Relaxed structures from a DFT study of a free-standing 0.78 nm thick (110) film of Mo3Si (Pm-3n); 9 atomic layers, both faces Si-terminated

They can include metastable forms, forms that only their symmetry keeps from distorting, and reference structures, such as a clean host or a free molecule. Many lattices were held, and may come from another functional.

A film (12 Mo and 6 Si atoms), relaxed in PBEsol:
18
Lattice="4.8891 0 0 0 6.9143 0 0 0 21.9" pbc="T T F"
Si 0 3.561 7.769
Si 2.445 6.81 7.769
Mo 2.445 4.243 8.337
Mo 0 6.129 8.337
Mo 1.222 1.729 9.24
Mo 3.667 1.729 9.24
Mo 0 4.41 10.115
Mo 2.445 5.962 10.115
Si 0 0 10.95
Si 2.445 3.457 10.95
Mo 2.445 0.953 11.785
Mo 0 2.504 11.785
Mo 1.222 5.186 12.66
Mo 3.667 5.186 12.66
Mo 0 0.785 13.563
Mo 2.445 2.672 13.563
Si 2.445 0.104 14.131
Si 0 3.353 14.131

A film (12 Mo and 6 Si atoms), relaxed in r2SCAN:
18
Lattice="4.8891 0 0 0 6.9143 0 0 0 21.9" pbc="T T F"
Si 0 3.566 7.742
Si 2.445 6.805 7.742
Mo 2.445 4.239 8.3
Mo 0 6.132 8.3
Mo 1.222 1.729 9.221
Mo 3.667 1.729 9.221
Mo 0 4.412 10.103
Mo 2.445 5.959 10.103
Si 0 0 10.95
Si 2.445 3.457 10.95
Mo 2.445 0.955 11.797
Mo 0 2.502 11.797
Mo 1.222 5.186 12.679
Mo 3.667 5.186 12.679
Mo 0 0.782 13.6
Mo 2.445 2.675 13.6
Si 2.445 0.109 14.158
Si 0 3.348 14.158
